Relaxed point defects in HfMg4N4 (Cmcm)

Each is one defect in a periodic cell, named by the atoms that it adds and removes. Nearby atoms may have rearranged, and its site needn't be the most stable one. Unless it was free, the lattice is the bulk crystal's, which may come from another functional.

One N vacancy (Hf8Mg32N31, net moment 1 μB), relaxed in r2SCAN:
71
Lattice="0 7.8999 -6.7337 0 7.8999 6.7337 8.7112 0 6.7337" pbc="T T T"
Mg 1.354 7.9 -3.394
Mg 3.049 6.105 -1.668
N 6.178 8.149 -1.683
N 2.513 8.163 -1.708
Hf 4.354 9.138 -1.69
Mg 1.292 10.068 -1.727
N 1.829 12.097 -1.733
N 1.829 4.197 -1.634
N 4.357 5.559 -0.067
Mg 1.358 7.945 -0.022
Mg 7.33 7.889 -0.001
Mg 2.988 11.838 -0.026
Mg 2.987 3.941 0.067
N 4.361 10.232 0.064
Mg 3.126 1.615 1.683
Hf 0.026 2.716 1.683
Mg 7.405 5.743 1.683
Mg 1.285 5.874 1.683
Hf 4.327 6.661 1.683
N 6.173 7.63 1.683
N 2.506 7.697 1.683
Mg 3.068 9.71 1.683
Mg 5.673 9.681 1.683
Hf 0.006 10.617 1.683
N 1.845 11.591 1.683
Mg 1.305 13.621 1.683
N 2.531 15.429 1.683
N 4.375 2.341 3.285
Mg 2.987 3.941 3.3
N 8.707 6.286 3.298
N 4.361 10.232 3.303
Mg 5.725 3.958 3.369
N 4.357 5.559 3.434
Mg 1.358 7.945 3.389
Mg 7.33 7.889 3.368
N 8.671 9.521 3.408
Mg 2.988 11.838 3.393
Mg 5.72 11.841 3.366
N 4.355 13.434 3.457
Mg 3.049 6.105 5.035
N 6.178 8.149 5.05
Mg 7.393 10.067 5.05
N 6.88 12.111 5.044
Hf 8.706 13.1 5.04
Mg 5.655 14.004 5.042
Mg 7.393 2.167 5.051
N 6.88 4.211 5.056
Hf 8.706 5.2 5.06
Mg 5.655 6.105 5.059
N 2.513 8.163 5.075
Hf 4.354 9.138 5.057
Mg 1.292 10.068 5.094
N 4.355 5.534 6.643
N 8.701 9.534 6.647
N 8.671 1.621 6.693
Mg 5.72 3.941 6.734
Mg 7.333 7.911 6.735
Mg 5.725 11.858 6.732
N 8.7 6.33 6.789
Mg 1.354 7.9 6.761
N 4.375 10.241 6.816
N 8.707 14.186 6.803
N 6.883 3.681 8.417
Mg 7.43 5.718 8.417
Hf 4.372 6.598 8.417
N 6.174 7.648 8.417
Mg 5.693 9.709 8.417
N 6.888 11.605 8.417
N 8.7 6.33 10.045
Mg 7.333 7.911 10.099
N 8.701 9.534 10.187
